Relaxed structures: I-42m Zr3GeO8(001) on R-3m Bi2Te2S(0001)

3 cells of Zr3GeO8(001) on 5 of Bi2Te2S(0001), with [1-10] along [10-10]; the film is strained by +4.1% and +0.2% in the plane and −1.1% along its normal. The learned potential PET-MAD placed the film on the substrate, for up to three pairs of terminations. DFT then relaxed up to 6 Å on each side of the interface, with the rest of the substrate held and the rest of the film rigid, and the same atoms of each slab alone.

The interface (30 Bi, 12 Ge, 96 O, 15 S, 30 Te and 36 Zr atoms), relaxed in r2SCAN+rVV10:
219
Lattice="0 7.3771 0 -10.648 -3.6886 0 0 0 64" pbc="T T F"
Te -10.642 -3.686 7.071
Te -8.512 0.003 7.071
Te -4.253 0.003 7.071
Te -6.383 3.692 7.071
Te -2.124 3.692 7.071
Bi -8.513 -2.454 8.843
Bi -10.643 1.235 8.843
Bi -6.384 1.235 8.843
Bi -2.124 1.235 8.843
Bi -4.254 4.924 8.843
S -10.643 -1.227 10.586
S -6.384 -1.227 10.586
S -8.514 2.462 10.586
S -4.254 2.462 10.586
S -2.125 6.15 10.586
Bi -8.518 0 12.31
Bi -4.259 0 12.31
Bi 0 0 12.31
Bi -6.389 3.689 12.31
Bi -2.13 3.689 12.31
Te -8.518 -2.459 14.087
Te -6.389 1.229 14.087
Te -2.13 1.23 14.087
Te -4.259 4.918 14.087
Te 0 4.918 14.087
Te -6.389 -1.23 17.266
Te -8.518 2.459 17.266
Te -4.259 2.459 17.266
Te 0 2.459 17.266
Te -2.13 6.148 17.266
Bi -8.518 0 19.043
Bi -4.259 0 19.043
Bi 0 0 19.043
Bi -6.389 3.689 19.043
Bi -2.13 3.689 19.043
S -8.518 -2.459 20.773
S -6.389 1.229 20.773
S -2.13 1.23 20.773
S -4.259 4.918 20.773
S 0 4.918 20.773
Bi -6.389 -1.23 22.503
Bi -8.518 2.459 22.503
Bi -4.259 2.459 22.503
Bi 0 2.459 22.503
Bi -2.13 6.148 22.503
Te -8.518 0 24.28
Te -4.259 0 24.28
Te 0 0 24.28
Te -6.389 3.689 24.28
Te -2.13 3.689 24.28
Te -8.518 -2.459 27.46
Te -6.389 1.229 27.46
Te -2.13 1.23 27.46
Te -4.259 4.918 27.46
Te 0 4.918 27.46
Bi -6.389 -1.23 29.237
Bi -8.518 2.459 29.237
Bi -4.259 2.459 29.237
Bi 0 2.459 29.237
Bi -2.13 6.148 29.237
S 0 7.366 30.95
S -4.259 -0.065 30.97
S -8.514 -0.006 30.952
S -6.396 3.717 30.98
S -2.122 3.722 30.98
Bi -8.502 -2.48 32.681
Bi -6.4 1.206 32.72
Bi -2.122 1.207 32.719
Bi -4.259 4.896 32.69
Bi -0.018 4.897 32.677
Te -2.106 6.133 34.449
Te -6.412 -1.245 34.453
Te -4.255 2.399 34.489
Te -8.488 2.462 34.466
Te -0.027 2.461 34.466
O -9.683 -3.098 37.085
O -9.413 0.571 37.074
O -6.13 0.63 37.089
O -2.318 0.616 37.079
O -5.866 4.245 37.074
O -2.582 4.263 37.085
Ge -7.773 0.602 37.781
Ge -0.676 0.603 37.782
Ge -4.225 4.284 37.779
Zr -4.218 0.616 37.987
Zr -7.768 4.261 37.983
Zr -0.668 4.26 37.985
O -7.759 -0.996 38.685
O -7.809 2.194 38.683
O -0.688 2.194 38.689
O -4.217 2.703 38.712
O -4.251 5.892 38.653
O -0.677 6.381 38.683
O -9.101 -3.068 39.644
O -9.939 0.608 39.639
O -5.553 0.629 39.648
O -2.84 0.614 39.643
O -6.389 4.298 39.638
O -2.003 4.311 39.645
Zr -5.95 -1.254 40.441
Zr -9.496 2.428 40.448
Zr -9.419 -1.229 40.474
Zr -2.399 2.435 40.455
Zr -5.866 2.468 40.484
Zr -2.317 6.154 40.472
O -7.678 -0.597 41.361
O -7.696 2.253 41.401
O -0.596 2.254 41.403
O -4.127 3.092 41.374
O -4.147 5.938 41.39
O -0.579 6.781 41.361
O -9.19 -2.733 42.203
O -9.725 0.917 42.19
O -2.626 0.915 42.191
O -5.641 0.955 42.205
O -6.176 4.603 42.188
O -2.091 4.644 42.202
Zr -7.678 0.881 43.074
Ge -4.13 0.881 43.126
Zr -0.58 0.881 43.074
Ge -7.679 4.569 43.126
Zr -4.129 4.569 43.074
Ge -0.581 4.569 43.126
O -7.675 -1.243 44.019
O -4.142 -0.685 44.018
O -4.125 2.445 44.019
O -7.692 3.004 44.018
O -0.593 3.004 44.018
O -0.576 6.134 44.019
O -9.848 -2.802 44.738
O -9.066 0.874 44.74
O -6.299 0.887 44.738
O -1.967 0.874 44.74
O -5.516 4.562 44.74
O -2.749 4.575 44.738
Zr -5.905 -0.962 45.642
Zr -9.454 2.727 45.642
Zr -2.355 2.727 45.642
Zr -9.453 -0.963 45.654
Zr -5.904 2.725 45.654
Zr -2.354 6.414 45.654
O -7.673 -1.377 46.612
O -4.136 -0.547 46.611
O -4.124 2.311 46.612
O -7.686 3.142 46.611
O -0.587 3.142 46.611
O -0.575 6 46.612
O -9.733 -2.796 47.329
O -9.176 0.871 47.329
O -6.184 0.893 47.329
O -2.077 0.871 47.329
O -5.626 4.56 47.329
O -2.634 4.582 47.329
Zr -4.129 0.881 48.241
Zr -7.678 4.569 48.241
Zr -0.58 4.569 48.241
Ge -7.679 0.881 48.294
Ge -0.581 0.881 48.294
Ge -4.13 4.569 48.294
O -4.125 -1.243 49.187
O -7.692 -0.685 49.185
O -7.675 2.445 49.187
O -0.576 2.445 49.187
O -4.142 3.004 49.185
O -0.593 6.692 49.185
O -9.066 -2.815 49.907
O -9.848 0.887 49.906
O -5.516 0.874 49.907
O -2.749 0.887 49.906
O -6.299 4.575 49.906
O -1.967 4.563 49.907
Zr -9.454 -0.962 50.809
Zr -5.904 -0.963 50.822
Zr -9.453 2.725 50.822
Zr -5.905 2.727 50.809
Zr -2.354 2.725 50.822
Zr -2.355 6.415 50.809
O -4.124 -1.377 51.78
O -7.686 -0.547 51.779
O -7.673 2.311 51.78
O -0.575 2.311 51.78
O -4.136 3.142 51.779
O -0.587 6.83 51.779
O -9.196 -2.815 52.513
O -9.71 0.889 52.512
O -5.647 0.874 52.513
O -2.612 0.889 52.512
O -6.161 4.577 52.512
O -2.097 4.562 52.513
Zr -7.678 0.879 53.434
Ge -4.129 0.881 53.447
Zr -0.579 0.879 53.434
Ge -7.678 4.569 53.447
Zr -4.128 4.568 53.434
Ge -0.58 4.569 53.447
O -7.685 -1.234 54.306
O -4.129 -0.691 54.304
O -4.136 2.454 54.306
O -7.678 2.998 54.304
O -0.579 2.998 54.304
O -0.586 6.143 54.306
O -9.817 -2.807 55.146
O -9.096 0.883 55.148
O -6.268 0.881 55.146
O -1.997 0.883 55.148
O -5.546 4.571 55.148
O -2.719 4.57 55.146
Zr -9.457 -0.962 55.975
Zr -5.907 -0.963 55.978
Zr -9.456 2.726 55.978
Zr -5.907 2.727 55.975
Zr -2.357 2.726 55.978
Zr -2.358 6.415 55.975
O -7.682 -1.08 56.935
O -4.133 -0.845 56.936
O -4.133 2.609 56.935
O -7.682 2.843 56.936
O -0.584 2.843 56.936
O -0.584 6.297 56.935

The strained slab of I-42m Zr3GeO8(001) alone (12 Ge, 96 O and 36 Zr atoms), relaxed in r2SCAN+rVV10:
144
Lattice="0 7.3771 0 -10.648 -3.6886 0 0 0 33.6" pbc="T T F"
O -9.687 -3.095 6.881
O -9.433 0.572 6.865
O -6.138 0.594 6.88
O -2.334 0.572 6.867
O -5.883 4.26 6.867
O -2.588 4.282 6.879
Ge -7.787 0.593 7.568
Ge -0.688 0.593 7.569
Ge -4.236 4.282 7.568
Zr -4.228 0.58 7.796
Zr -7.777 4.268 7.795
Zr -0.678 4.268 7.795
O -7.778 -0.997 8.489
O -7.817 2.188 8.467
O -0.719 2.188 8.467
O -4.229 2.692 8.489
O -4.268 5.877 8.468
O -0.679 6.38 8.489
O -9.944 0.602 9.446
O -2.844 0.602 9.445
O -6.394 4.29 9.445
O -9.106 -3.069 9.453
O -5.556 0.62 9.453
O -2.006 4.308 9.453
Zr -5.937 -1.267 10.249
Zr -9.486 2.421 10.249
Zr -2.387 2.421 10.249
Zr -9.402 -1.227 10.287
Zr -5.853 2.462 10.287
Zr -2.304 6.15 10.286
O -7.663 -0.601 11.17
O -7.686 2.247 11.201
O -0.587 2.247 11.201
O -4.113 3.088 11.17
O -4.136 5.935 11.201
O -0.564 6.776 11.17
O -9.176 -2.73 12.012
O -9.71 0.908 11.994
O -2.612 0.908 11.995
O -5.627 0.959 12.012
O -6.161 4.597 11.994
O -2.078 4.647 12.012
Zr -7.663 0.878 12.88
Ge -4.115 0.878 12.933
Zr -0.565 0.878 12.88
Ge -7.664 4.566 12.933
Zr -4.114 4.566 12.88
Ge -0.566 4.567 12.933
O -7.659 -1.246 13.826
O -4.127 -0.688 13.824
O -4.11 2.443 13.826
O -7.677 3.001 13.824
O -0.578 3.001 13.824
O -0.561 6.131 13.826
O -9.833 -2.805 14.545
O -9.05 0.871 14.546
O -6.284 0.884 14.545
O -1.952 0.871 14.546
O -5.501 4.56 14.546
O -2.734 4.573 14.545
Zr -5.889 -0.965 15.448
Zr -9.439 2.724 15.448
Zr -2.34 2.724 15.448
Zr -9.438 -0.966 15.461
Zr -5.889 2.723 15.461
Zr -2.339 6.411 15.461
O -7.658 -1.38 16.419
O -4.121 -0.55 16.418
O -4.109 2.308 16.419
O -7.671 3.139 16.418
O -0.572 3.139 16.418
O -0.56 5.997 16.419
O -9.718 -2.798 17.136
O -9.161 0.868 17.136
O -6.168 0.89 17.136
O -2.062 0.868 17.136
O -5.611 4.557 17.136
O -2.619 4.579 17.136
Zr -4.114 0.878 18.048
Zr -7.663 4.566 18.048
Zr -0.565 4.566 18.048
Ge -7.664 0.878 18.1
Ge -0.566 0.878 18.1
Ge -4.115 4.567 18.1
O -4.11 -1.246 18.994
O -7.677 -0.688 18.992
O -7.659 2.443 18.994
O -0.561 2.443 18.994
O -4.127 3.001 18.992
O -0.578 6.689 18.992
O -9.05 -2.817 19.714
O -9.833 0.884 19.713
O -5.501 0.871 19.714
O -2.734 0.884 19.713
O -6.284 4.573 19.713
O -1.952 4.56 19.714
Zr -9.439 -0.965 20.616
Zr -5.889 -0.966 20.628
Zr -9.438 2.723 20.628
Zr -5.889 2.724 20.616
Zr -2.339 2.723 20.628
Zr -2.34 6.412 20.616
O -4.109 -1.38 21.587
O -7.671 -0.55 21.585
O -7.658 2.308 21.587
O -0.56 2.308 21.587
O -4.121 3.139 21.585
O -0.572 6.827 21.585
O -9.181 -2.818 22.32
O -9.695 0.886 22.319
O -5.631 0.871 22.32
O -2.597 0.886 22.319
O -6.146 4.575 22.319
O -2.082 4.56 22.32
Zr -7.663 0.877 23.241
Zr -0.564 0.877 23.241
Zr -4.113 4.565 23.241
Ge -4.114 0.878 23.253
Ge -7.663 4.567 23.253
Ge -0.565 4.567 23.253
O -7.67 -1.237 24.112
O -4.114 -0.694 24.11
O -4.121 2.451 24.112
O -7.663 2.995 24.11
O -0.564 2.995 24.11
O -0.571 6.14 24.112
O -9.802 -2.81 24.953
O -9.081 0.88 24.955
O -6.253 0.879 24.953
O -1.982 0.88 24.955
O -5.531 4.568 24.955
O -2.704 4.567 24.953
Zr -9.441 -0.965 25.782
Zr -5.892 -0.965 25.784
Zr -9.441 2.723 25.784
Zr -5.892 2.724 25.782
Zr -2.342 2.723 25.784
Zr -2.343 6.412 25.782
O -7.667 -1.083 26.741
O -4.118 -0.848 26.743
O -4.118 2.606 26.741
O -7.667 2.841 26.743
O -0.568 2.841 26.743
O -0.569 6.295 26.741

The interface (30 Bi, 12 Ge, 96 O, 15 S, 30 Te and 36 Zr atoms), relaxed in r2SCAN+rVV10:
219
Lattice="0 7.3771 0 -10.648 -3.6886 0 0 0 64" pbc="T T F"
Te -10.642 -3.686 7.128
Te -8.512 0.003 7.128
Te -4.253 0.003 7.128
Te -6.383 3.692 7.128
Te -2.124 3.692 7.128
Bi -8.513 -2.454 8.9
Bi -10.643 1.235 8.9
Bi -6.384 1.235 8.9
Bi -2.124 1.235 8.9
Bi -4.254 4.924 8.9
S -10.643 -1.227 10.643
S -6.384 -1.227 10.643
S -8.514 2.462 10.643
S -4.254 2.462 10.643
S -2.125 6.15 10.643
Bi -8.518 0 12.367
Bi -4.259 0 12.367
Bi 0 0 12.367
Bi -6.389 3.689 12.367
Bi -2.13 3.689 12.367
Te -8.518 -2.459 14.144
Te -6.389 1.229 14.144
Te -2.13 1.23 14.144
Te -4.259 4.918 14.144
Te 0 4.918 14.144
Te -6.389 -1.23 17.323
Te -8.518 2.459 17.323
Te -4.259 2.459 17.323
Te 0 2.459 17.323
Te -2.13 6.148 17.323
Bi -8.518 0 19.1
Bi -4.259 0 19.1
Bi 0 0 19.1
Bi -6.389 3.689 19.1
Bi -2.13 3.689 19.1
S -8.518 -2.459 20.83
S -6.389 1.229 20.83
S -2.13 1.23 20.83
S -4.259 4.918 20.83
S 0 4.918 20.83
Bi -6.389 -1.23 22.56
Bi -8.518 2.459 22.56
Bi -4.259 2.459 22.56
Bi 0 2.459 22.56
Bi -2.13 6.148 22.56
Te -8.518 0 24.337
Te -4.259 0 24.337
Te 0 0 24.337
Te -6.389 3.689 24.337
Te -2.13 3.689 24.337
Te -8.518 -2.459 27.517
Te -6.389 1.229 27.517
Te -2.13 1.23 27.517
Te -4.259 4.918 27.517
Te 0 4.918 27.517
Bi -6.389 -1.23 29.294
Bi -8.518 2.459 29.294
Bi -4.259 2.459 29.294
Bi 0 2.459 29.294
Bi -2.13 6.148 29.294
S -8.511 -0.041 30.99
S -4.249 -0.018 31.033
S -0.008 0.03 31.02
S -6.377 3.723 31.018
S -2.133 3.673 31.037
Bi -8.52 -2.509 32.761
Bi -10.638 1.189 32.751
Bi -6.389 1.194 32.752
Bi -2.15 1.183 32.754
Bi -4.238 4.866 32.754
Te -6.375 -1.229 34.481
Te -8.507 2.426 34.545
Te -4.299 2.411 34.524
Te -0.015 2.455 34.486
Te -2.073 6.095 34.511
O -10.043 -2.893 37.063
O -3.265 0.088 37.091
O -10.437 0.849 37.097
O -6.338 0.838 37.097
O -2.86 3.768 37.083
O -6.717 4.466 37.062
Zr -10.266 -0.989 37.92
Zr -6.505 -1 37.919
Zr -3.164 1.902 37.946
Zr -2.952 5.587 37.938
Zr -10.13 2.707 37.955
Zr -6.633 2.694 37.958
O -8.384 -0.82 38.683
O -1.327 1.923 38.799
O -8.384 2.05 38.814
O -4.787 5.61 38.794
O -4.83 2.744 38.86
O -1.287 6.436 38.851
O -9.895 -3.225 39.695
O -10.425 0.358 39.708
O -6.34 0.359 39.705
O -3.344 0.62 39.729
O -6.87 4.157 39.693
O -2.771 4.307 39.721
Zr -8.383 0.514 40.507
Zr -1.289 0.509 40.529
Zr -4.828 4.198 40.528
Ge -8.382 4.175 40.623
Ge -4.847 0.5 40.657
Ge -1.272 4.188 40.657
O -8.381 -1.6 41.426
O -4.797 -1.091 41.476
O -4.885 2.087 41.486
O -8.382 2.59 41.472
O -1.321 2.598 41.476
O -1.232 5.776 41.483
O -10.533 -3.175 42.212
O -9.772 0.495 42.206
O -6.991 0.498 42.205
O -2.675 0.489 42.216
O -6.229 4.199 42.212
O -3.438 4.181 42.213
Zr -10.155 -1.345 43.125
Zr -6.606 -1.344 43.113
Zr -10.155 2.344 43.113
Zr -6.606 2.343 43.125
Zr -3.057 2.344 43.113
Zr -3.056 6.032 43.125
O -8.375 -1.76 44.084
O -4.838 -0.929 44.083
O -4.826 1.929 44.084
O -8.388 2.759 44.083
O -1.289 2.759 44.083
O -1.277 5.618 44.084
O -10.435 -3.178 44.8
O -9.877 0.489 44.8
O -6.885 0.511 44.8
O -2.779 0.489 44.8
O -6.328 4.178 44.8
O -3.336 4.199 44.8
Zr -4.831 0.498 45.712
Zr -8.38 4.187 45.712
Zr -1.282 4.187 45.712
Ge -8.381 0.499 45.765
Ge -1.282 0.499 45.765
Ge -4.832 4.187 45.765
O -4.827 -1.625 46.658
O -8.393 -1.067 46.657
O -8.376 2.063 46.658
O -1.278 2.063 46.658
O -4.844 2.621 46.657
O -1.295 6.31 46.657
O -9.767 -3.197 47.379
O -10.55 0.504 47.377
O -6.218 0.492 47.379
O -3.451 0.504 47.377
O -7 4.193 47.377
O -2.669 4.18 47.379
Zr -10.155 -1.344 48.281
Zr -6.606 -1.345 48.293
Zr -10.155 2.343 48.293
Zr -6.606 2.344 48.281
Zr -3.056 2.343 48.293
Zr -3.057 6.033 48.281
O -8.388 -0.929 49.25
O -8.375 1.929 49.252
O -1.277 1.929 49.252
O -4.838 2.759 49.25
O -4.826 5.617 49.252
O -1.289 6.448 49.25
O -9.877 -3.2 49.968
O -10.435 0.511 49.968
O -6.328 0.489 49.968
O -3.336 0.511 49.968
O -6.885 4.199 49.968
O -2.779 4.178 49.968
Zr -8.38 0.498 50.88
Ge -4.832 0.498 50.933
Zr -1.282 0.498 50.88
Ge -8.381 4.187 50.933
Zr -4.831 4.187 50.88
Ge -1.282 4.187 50.933
O -8.376 -1.625 51.826
O -4.844 -1.067 51.824
O -4.827 2.063 51.826
O -8.393 2.621 51.824
O -1.295 2.621 51.824
O -1.278 5.752 51.826
O -10.559 -3.187 52.582
O -9.757 0.496 52.581
O -7.01 0.502 52.582
O -2.659 0.496 52.581
O -6.208 4.184 52.581
O -3.461 4.19 52.582
Zr -10.156 -1.346 53.472
Zr -6.607 -1.346 53.469
Zr -10.156 2.342 53.469
Zr -6.606 2.343 53.472
Zr -3.057 2.342 53.469
Zr -3.057 6.032 53.472
O -8.382 -1.79 54.362
O -4.833 -0.894 54.359
O -4.833 1.899 54.362
O -8.382 2.794 54.359
O -1.283 2.794 54.359
O -1.283 5.587 54.362
O -10.394 -3.184 55.3
O -9.915 0.504 55.297
O -6.845 0.504 55.3
O -2.816 0.504 55.297
O -6.366 4.193 55.297
O -3.296 4.193 55.3
Zr -4.831 0.501 56.005
Zr -8.38 4.19 56.005
Zr -1.282 4.19 56.005
Ge -8.381 0.502 56.269
Ge -1.283 0.502 56.269
Ge -4.832 4.191 56.269
O -4.833 -1.496 56.913
O -8.38 -1.186 56.912
O -8.382 2.192 56.913
O -1.283 2.192 56.913
O -4.831 2.502 56.912
O -1.282 6.191 56.912

The strained slab of I-42m Zr3GeO8(001) alone (12 Ge, 96 O and 36 Zr atoms), relaxed in r2SCAN+rVV10:
144
Lattice="0 7.3771 0 -10.648 -3.6886 0 0 0 33.6" pbc="T T F"
O -10.072 -2.839 6.865
O -3.193 0.016 6.896
O -10.459 0.86 6.922
O -6.292 0.859 6.923
O -2.909 3.704 6.896
O -6.679 4.538 6.865
Zr -10.266 -0.969 7.761
Zr -6.485 -0.97 7.761
Zr -3.159 1.848 7.76
Zr -10.142 2.749 7.763
Zr -6.608 2.748 7.763
Zr -2.943 5.537 7.76
O -8.375 -0.792 8.512
O -1.336 1.924 8.634
O -8.375 2.095 8.585
O -4.766 5.612 8.634
O -4.826 2.736 8.695
O -1.276 6.425 8.695
O -9.889 -3.203 9.509
O -10.414 0.359 9.55
O -6.337 0.358 9.55
O -6.861 4.174 9.509
O -3.345 0.613 9.557
O -2.758 4.301 9.557
Zr -8.375 0.519 10.333
Zr -1.285 0.508 10.356
Ge -8.375 4.183 10.439
Zr -4.816 4.196 10.356
Ge -4.84 0.501 10.495
Ge -1.262 4.19 10.495
O -8.374 -1.595 11.252
O -4.792 -1.089 11.313
O -4.875 2.087 11.322
O -8.376 2.594 11.282
O -1.312 2.6 11.313
O -1.226 5.776 11.321
O -10.521 -3.175 12.037
O -9.76 0.498 12.04
O -6.988 0.501 12.04
O -2.667 0.491 12.044
O -6.226 4.199 12.037
O -3.432 4.183 12.044
Zr -6.596 -1.343 12.943
Zr -10.145 2.346 12.943
Zr -3.046 2.346 12.943
Zr -10.144 -1.344 12.955
Zr -6.595 2.345 12.955
Zr -3.046 6.033 12.955
O -8.365 -1.758 13.914
O -4.828 -0.927 13.912
O -4.815 1.931 13.914
O -8.377 2.761 13.912
O -1.278 2.761 13.912
O -1.266 5.619 13.914
O -10.424 -3.176 14.63
O -9.867 0.491 14.63
O -6.875 0.512 14.63
O -2.768 0.491 14.63
O -6.318 4.179 14.63
O -3.326 4.201 14.63
Zr -4.82 0.5 15.542
Zr -8.37 4.189 15.542
Zr -1.271 4.189 15.542
Ge -8.371 0.5 15.595
Ge -1.272 0.5 15.595
Ge -4.821 4.189 15.595
O -4.816 -1.624 16.488
O -8.383 -1.066 16.486
O -8.366 2.065 16.488
O -1.267 2.065 16.488
O -4.833 2.623 16.486
O -1.284 6.312 16.486
O -9.757 -3.195 17.208
O -10.539 0.506 17.207
O -6.207 0.493 17.208
O -3.441 0.506 17.207
O -6.99 4.195 17.207
O -2.658 4.182 17.208
Zr -10.145 -1.343 18.11
Zr -6.595 -1.344 18.123
Zr -10.144 2.345 18.123
Zr -6.596 2.346 18.11
Zr -3.046 2.345 18.123
Zr -3.046 6.035 18.11
O -8.377 -0.927 19.08
O -8.365 1.931 19.081
O -1.266 1.931 19.081
O -4.828 2.761 19.08
O -4.815 5.619 19.081
O -1.278 6.45 19.08
O -9.867 -3.198 19.798
O -10.424 0.512 19.798
O -6.318 0.491 19.798
O -3.326 0.512 19.798
O -6.875 4.201 19.798
O -2.768 4.179 19.798
Zr -8.37 0.5 20.71
Zr -1.271 0.5 20.71
Zr -4.82 4.189 20.71
Ge -4.821 0.5 20.762
Ge -8.371 4.189 20.762
Ge -1.272 4.189 20.762
O -8.366 -1.624 21.656
O -4.833 -1.065 21.654
O -4.816 2.065 21.656
O -8.383 2.623 21.654
O -1.284 2.623 21.654
O -1.267 5.753 21.656
O -10.549 -3.185 22.412
O -9.747 0.498 22.411
O -7 0.503 22.412
O -2.648 0.498 22.411
O -6.197 4.186 22.411
O -3.45 4.192 22.412
Zr -10.145 -1.344 23.301
Zr -6.596 -1.344 23.298
Zr -10.146 2.344 23.298
Zr -6.596 2.345 23.301
Zr -3.047 2.344 23.298
Zr -3.046 6.033 23.301
O -8.371 -1.788 24.192
O -4.822 -0.893 24.189
O -4.822 1.9 24.192
O -8.371 2.796 24.189
O -1.273 2.796 24.189
O -1.273 5.589 24.192
O -10.384 -3.183 25.13
O -9.904 0.506 25.127
O -6.835 0.506 25.13
O -2.806 0.506 25.127
O -6.355 4.194 25.127
O -3.285 4.194 25.13
Zr -4.821 0.503 25.834
Zr -8.37 4.191 25.834
Zr -1.271 4.191 25.834
Ge -8.371 0.504 26.098
Ge -1.272 0.504 26.098
Ge -4.821 4.193 26.098
O -4.822 -1.495 26.742
O -8.37 -1.185 26.742
O -8.371 2.194 26.742
O -1.273 2.194 26.742
O -4.821 2.504 26.742
O -1.271 6.192 26.742
